Relaxed structures: Pm-3n Mo3Si(100) on Fm-3m Cu(110)

3 cells of Mo3Si(100) on 8 of Cu(110), with [011] along [001]; the film is strained by +3.4% and −2.6% in the plane and +0.0% along its normal. The learned potential PET-MAD placed the film on the substrate, for up to three pairs of terminations. DFT then relaxed up to 6 Å on each side of the interface, with the rest of the substrate held and the rest of the film rigid, and the same atoms of each slab alone.

The interface (80 Cu, 45 Mo and 15 Si atoms), relaxed in r2SCAN+rVV10:
140
Lattice="0 7.1388 0 -10.0957 -3.5694 0 0 0 38.4" pbc="T T F"
Cu -8.83 -1.787 7.64
Cu -6.306 -1.787 7.64
Cu -8.83 1.783 7.64
Cu -6.306 1.783 7.64
Cu -3.782 1.783 7.64
Cu -1.258 1.783 7.64
Cu -3.782 5.352 7.64
Cu -1.258 5.352 7.64
Cu -10.092 -0.002 8.775
Cu -7.568 -0.002 8.775
Cu -5.044 -0.002 8.775
Cu -2.52 -0.002 8.775
Cu -10.092 3.568 8.775
Cu -7.568 3.568 8.775
Cu -5.044 3.568 8.775
Cu -2.52 3.568 8.775
Cu -8.829 -1.784 10.072
Cu -6.305 -1.785 10.072
Cu -8.829 1.785 10.072
Cu -6.305 1.785 10.072
Cu -3.781 1.785 10.072
Cu -1.257 1.785 10.072
Cu -3.781 5.354 10.072
Cu -1.257 5.354 10.072
Cu -10.094 -3.569 11.307
Cu -10.094 0 11.307
Cu -7.57 0 11.307
Cu -5.046 0 11.307
Cu -2.523 0 11.307
Cu -7.57 3.569 11.307
Cu -5.046 3.569 11.307
Cu -2.523 3.569 11.307
Cu -8.834 -1.785 12.546
Cu -6.31 -1.785 12.546
Cu -8.834 1.785 12.546
Cu -6.31 1.785 12.546
Cu -3.786 1.785 12.546
Cu -1.262 1.785 12.546
Cu -3.786 5.354 12.546
Cu -1.262 5.354 12.546
Cu -7.574 0.01 13.808
Cu -5.042 -0.004 13.817
Cu -2.515 -0.007 13.841
Cu -0.004 -0.001 13.828
Cu -7.566 3.576 13.793
Cu -5.04 3.58 13.8
Cu -2.516 3.577 13.844
Cu -0.012 3.583 13.806
Cu -8.852 -1.764 14.98
Cu -6.301 1.788 15.007
Cu -3.76 1.779 15.027
Cu -6.31 -1.747 15.054
Cu -8.832 1.808 15.054
Cu -1.265 1.766 15.097
Cu -3.783 5.354 15.068
Cu -1.252 5.366 15.078
Cu -7.579 0.074 16.343
Cu -7.596 3.624 16.273
Cu -5.058 3.552 16.282
Cu -0.019 3.64 16.308
Cu -5.008 0.052 16.387
Cu -2.446 3.654 16.408
Cu -0.033 7.07 16.404
Cu -2.502 -0.161 16.46
Cu -8.86 -1.725 17.329
Cu -3.625 1.833 17.417
Cu -6.352 1.891 17.407
Cu -6.315 -1.667 17.524
Cu -3.945 5.201 17.534
Cu -1.243 1.678 17.563
Cu -8.879 1.832 17.585
Cu -3.503 -0.07 18.839
Cu -0.133 3.501 18.777
Cu -7.187 3.603 18.815
Cu -1.119 6.028 18.83
Cu -2.598 4.057 19.065
Cu -9.565 -2.924 19.183
Cu -5.933 0.518 19.16
Cu -4.742 2.767 19.156
Cu -7.84 -0.976 19.277
Mo -1.889 1.64 20.016
Mo -5.254 5.22 19.996
Mo -8.635 1.648 20.057
Si -3.603 3.416 21.198
Mo -1.059 4.323 21.241
Mo -2.776 6.068 21.205
Si -0.278 6.951 21.206
Mo -9.521 -1.055 21.281
Si -6.952 -0.127 21.267
Mo -4.415 0.769 21.268
Mo -6.176 2.522 21.262
Mo -7.822 4.326 21.305
Mo -8.662 1.636 22.436
Mo -1.931 1.635 22.416
Mo -5.286 5.211 22.4
Si -3.607 -0.152 23.64
Mo -4.455 2.547 23.647
Mo -2.765 4.306 23.639
Mo -1.094 6.111 23.648
Mo -9.501 -2.838 23.654
Mo -7.826 -1.023 23.661
Mo -6.127 0.739 23.663
Si -6.971 3.428 23.664
Si -0.253 3.421 23.657
Mo -8.662 1.642 24.877
Mo -1.934 1.64 24.869
Mo -5.291 5.214 24.866
Mo -9.499 -1.031 26.075
Si -6.978 -0.144 26.075
Mo -4.457 0.745 26.076
Mo -6.134 2.538 26.075
Si -3.613 3.426 26.075
Mo -7.823 4.314 26.076
Mo -1.092 4.314 26.076
Mo -2.768 6.107 26.075
Si -0.247 6.995 26.075
Mo -8.66 1.641 27.325
Mo -1.93 1.641 27.325
Mo -5.295 5.21 27.325
Mo -9.499 -2.831 28.446
Mo -7.824 -1.027 28.446
Mo -6.134 0.738 28.446
Mo -4.458 2.542 28.446
Mo -2.768 4.308 28.446
Mo -1.093 6.111 28.446
Si -3.612 -0.142 28.462
Si -6.978 3.427 28.462
Si -0.247 3.427 28.462
Mo -8.66 1.641 29.889
Mo -1.929 1.641 29.889
Mo -5.295 5.211 29.889
Mo -7.845 -2.774 30.701
Mo -9.475 -1.086 30.7
Mo -4.48 0.796 30.701
Mo -6.109 2.483 30.7
Mo -1.115 4.365 30.701
Mo -2.744 6.053 30.7
Si -6.978 -0.144 30.816
Si -3.612 3.426 30.816
Si -0.247 6.995 30.816

The strained slab of Pm-3n Mo3Si(100) alone (45 Mo and 15 Si atoms), relaxed in r2SCAN+rVV10:
60
Lattice="0 7.1388 0 -10.0957 -3.5694 0 0 0 24" pbc="T T F"
Mo -5.344 -1.801 6.685
Mo -8.709 1.768 6.685
Mo -1.979 1.768 6.685
Si -7.026 -0.017 7.637
Si -0.296 -0.017 7.637
Si -3.661 3.552 7.637
Mo -7.861 -2.669 7.8
Mo -9.557 -0.934 7.801
Mo -2.826 -0.934 7.801
Mo -4.496 0.901 7.8
Mo -6.192 2.635 7.801
Mo -1.131 4.47 7.8
Mo -5.343 -1.802 8.98
Mo -8.709 1.767 8.98
Mo -1.978 1.767 8.98
Mo -9.545 -2.708 10.164
Mo -7.872 -0.896 10.164
Si -3.661 -0.017 10.17
Mo -6.18 0.861 10.164
Mo -4.507 2.673 10.164
Si -7.026 3.552 10.17
Si -0.295 3.552 10.17
Mo -2.814 4.431 10.164
Mo -1.141 6.243 10.164
Mo -5.343 -1.802 11.43
Mo -8.709 1.767 11.43
Mo -1.978 1.767 11.43
Mo -7.87 -2.698 12.605
Mo -9.547 -0.905 12.604
Mo -2.816 -0.905 12.604
Si -7.026 -0.017 12.604
Si -0.295 -0.017 12.604
Mo -4.505 0.871 12.605
Mo -6.181 2.664 12.604
Si -3.66 3.552 12.604
Mo -1.14 4.441 12.605
Mo -5.343 -1.802 13.854
Mo -8.708 1.767 13.854
Mo -1.978 1.767 13.854
Mo -9.547 -2.705 14.975
Mo -7.871 -0.901 14.975
Si -3.66 -0.016 14.991
Mo -6.181 0.865 14.975
Mo -4.506 2.668 14.975
Si -7.025 3.553 14.991
Si -0.295 3.553 14.991
Mo -2.816 4.434 14.975
Mo -1.141 6.238 14.975
Mo -5.342 -1.802 16.418
Mo -8.707 1.767 16.418
Mo -1.977 1.767 16.418
Mo -7.893 -2.648 17.23
Mo -9.522 -0.96 17.229
Mo -2.792 -0.96 17.229
Mo -4.528 0.922 17.23
Mo -6.157 2.609 17.229
Mo -1.162 4.491 17.23
Si -7.025 -0.018 17.344
Si -0.295 -0.018 17.344
Si -3.66 3.552 17.344

The interface (80 Cu, 45 Mo and 15 Si atoms), relaxed in r2SCAN+rVV10:
140
Lattice="0 7.1388 0 -10.0957 -3.5694 0 0 0 38.4" pbc="T T F"
Cu -8.83 -1.787 7.354
Cu -6.306 -1.787 7.354
Cu -8.83 1.783 7.354
Cu -6.306 1.783 7.354
Cu -3.782 1.783 7.354
Cu -1.258 1.783 7.354
Cu -3.782 5.352 7.354
Cu -1.258 5.352 7.354
Cu -10.092 -0.002 8.489
Cu -7.568 -0.002 8.489
Cu -5.044 -0.002 8.489
Cu -2.52 -0.002 8.489
Cu -10.092 3.568 8.489
Cu -7.568 3.568 8.489
Cu -5.044 3.568 8.489
Cu -2.52 3.568 8.489
Cu -8.829 -1.784 9.786
Cu -6.305 -1.785 9.786
Cu -8.829 1.785 9.786
Cu -6.305 1.785 9.786
Cu -3.781 1.785 9.786
Cu -1.257 1.785 9.786
Cu -3.781 5.354 9.786
Cu -1.257 5.354 9.786
Cu -10.094 -3.569 11.021
Cu -10.094 0 11.021
Cu -7.57 0 11.021
Cu -5.046 0 11.021
Cu -2.523 0 11.021
Cu -7.57 3.569 11.021
Cu -5.046 3.569 11.021
Cu -2.523 3.569 11.021
Cu -8.834 -1.785 12.26
Cu -6.31 -1.785 12.26
Cu -8.834 1.785 12.26
Cu -6.31 1.785 12.26
Cu -3.786 1.785 12.26
Cu -1.262 1.785 12.26
Cu -3.786 5.354 12.26
Cu -1.262 5.354 12.26
Cu -7.578 0.005 13.538
Cu -5.05 0.002 13.524
Cu -2.529 0.002 13.503
Cu -0.001 0 13.542
Cu -7.571 3.566 13.506
Cu -5.051 3.565 13.523
Cu -2.522 3.561 13.538
Cu -0.001 3.568 13.485
Cu -8.836 -1.784 14.738
Cu -1.269 5.352 14.732
Cu -6.304 -1.77 14.785
Cu -8.84 1.8 14.821
Cu -6.329 1.78 14.77
Cu -3.779 1.785 14.768
Cu -1.264 1.766 14.82
Cu -3.799 5.333 14.783
Cu -0.006 3.569 15.912
Cu -5.046 0.041 16.031
Cu -2.525 -0.038 15.971
Cu -5.066 3.519 16.03
Cu -7.587 3.606 15.978
Cu -7.594 0.03 16.091
Cu -0.006 -0.001 16.114
Cu -2.514 3.529 16.091
Cu -8.906 -1.745 17.198
Cu -1.214 5.315 17.182
Cu -6.25 -1.691 17.288
Cu -3.72 1.736 17.289
Cu -6.398 1.826 17.294
Cu -3.871 5.25 17.279
Cu -1.313 1.688 17.492
Cu -8.808 1.869 17.489
Cu -2.552 -0.307 18.349
Cu -0.024 3.57 18.261
Cu -7.571 3.862 18.357
Cu -5.133 0.191 18.519
Cu -4.98 3.369 18.521
Cu -7.591 -0.107 18.67
Cu -2.532 3.676 18.67
Cu -0.014 7.131 18.814
Si -8.456 -1.834 20.306
Si -1.667 5.347 20.312
Mo -2.548 0.909 20.431
Si -5.063 1.759 20.389
Mo -7.584 2.588 20.415
Mo -0.833 2.616 20.446
Mo -4.149 -1.003 20.464
Mo -9.298 0.882 20.46
Mo -5.984 4.495 20.484
Mo -6.749 -0.026 21.329
Mo -3.372 3.53 21.33
Mo -0.014 7.105 21.43
Mo -9.267 -0.929 22.768
Mo -4.225 0.857 22.763
Si -8.41 1.751 22.772
Si -1.71 1.756 22.772
Mo -5.899 2.647 22.765
Mo -7.596 4.441 22.752
Mo -0.857 4.432 22.768
Si -5.06 5.323 22.775
Mo -2.53 6.201 22.754
Mo -6.743 -0.037 23.876
Mo -3.382 3.538 23.876
Mo -0.015 7.105 23.904
Si -8.427 -1.819 25.161
Mo -4.218 -0.931 25.161
Mo -9.274 0.863 25.161
Mo -2.543 0.863 25.161
Si -5.062 1.751 25.161
Mo -7.583 2.639 25.161
Mo -0.853 2.639 25.161
Mo -5.908 4.432 25.161
Si -1.696 5.32 25.161
Mo -6.745 -0.034 26.352
Mo -3.38 3.536 26.352
Mo -0.015 7.105 26.352
Mo -9.267 -0.935 27.59
Mo -4.218 0.868 27.591
Si -8.424 1.756 27.589
Si -1.693 1.756 27.589
Mo -5.902 2.635 27.59
Mo -7.583 4.438 27.591
Mo -0.852 4.438 27.591
Si -5.058 5.325 27.589
Mo -2.536 6.204 27.59
Mo -6.741 -0.033 28.819
Mo -3.376 3.536 28.819
Mo -0.01 7.106 28.819
Mo -4.242 -0.911 29.963
Mo -9.249 0.849 29.959
Mo -2.519 0.849 29.959
Mo -7.607 2.659 29.963
Mo -0.876 2.659 29.963
Mo -5.884 4.419 29.959
Si -8.425 -1.81 30.128
Si -5.06 1.759 30.128
Si -1.694 5.328 30.128
Mo -6.724 -0.039 31.125
Mo -10.089 3.53 31.125
Mo -3.359 3.53 31.125

The strained slab of Pm-3n Mo3Si(100) alone (45 Mo and 15 Si atoms), relaxed in r2SCAN+rVV10:
60
Lattice="0 7.1388 0 -10.0957 -3.5694 0 0 0 24" pbc="T T F"
Si -8.434 -1.831 6.588
Si -5.068 1.738 6.588
Si -1.703 5.308 6.588
Mo -4.213 -0.916 6.732
Mo -9.289 0.825 6.732
Mo -2.558 0.825 6.732
Mo -7.578 2.653 6.732
Mo -0.847 2.653 6.732
Mo -5.923 4.395 6.732
Mo -6.751 -0.046 7.536
Mo -3.386 3.524 7.536
Mo -0.021 7.093 7.536
Mo -9.277 -0.957 9.002
Mo -4.225 0.865 9.001
Si -8.434 1.739 8.992
Si -1.703 1.739 8.992
Mo -5.911 2.613 9.002
Mo -7.59 4.434 9.001
Mo -0.86 4.434 9.001
Si -5.068 5.308 8.992
Mo -2.546 6.182 9.002
Mo -6.751 -0.046 10.105
Mo -3.385 3.523 10.105
Mo -0.02 7.093 10.105
Si -8.433 -1.831 11.391
Mo -4.224 -0.943 11.391
Mo -9.279 0.85 11.391
Mo -2.549 0.85 11.391
Si -5.067 1.739 11.391
Mo -7.589 2.626 11.391
Mo -0.859 2.626 11.391
Mo -5.914 4.42 11.391
Si -1.702 5.308 11.391
Mo -6.751 -0.046 12.582
Mo -3.386 3.523 12.582
Mo -0.021 7.093 12.582
Mo -9.273 -0.947 13.82
Mo -4.223 0.856 13.821
Si -8.429 1.744 13.819
Si -1.699 1.743 13.819
Mo -5.907 2.622 13.82
Mo -7.588 4.426 13.821
Mo -0.858 4.426 13.821
Si -5.064 5.313 13.819
Mo -2.542 6.192 13.82
Mo -6.747 -0.045 15.049
Mo -3.381 3.524 15.049
Mo -0.016 7.094 15.049
Mo -4.247 -0.923 16.193
Mo -9.255 0.837 16.189
Mo -2.524 0.837 16.189
Mo -7.612 2.647 16.193
Mo -0.882 2.647 16.193
Mo -5.89 4.407 16.189
Si -8.431 -1.823 16.358
Si -5.065 1.747 16.358
Si -1.7 5.316 16.358
Mo -6.73 -0.051 17.355
Mo -3.364 3.518 17.355
Mo 0.001 7.087 17.355
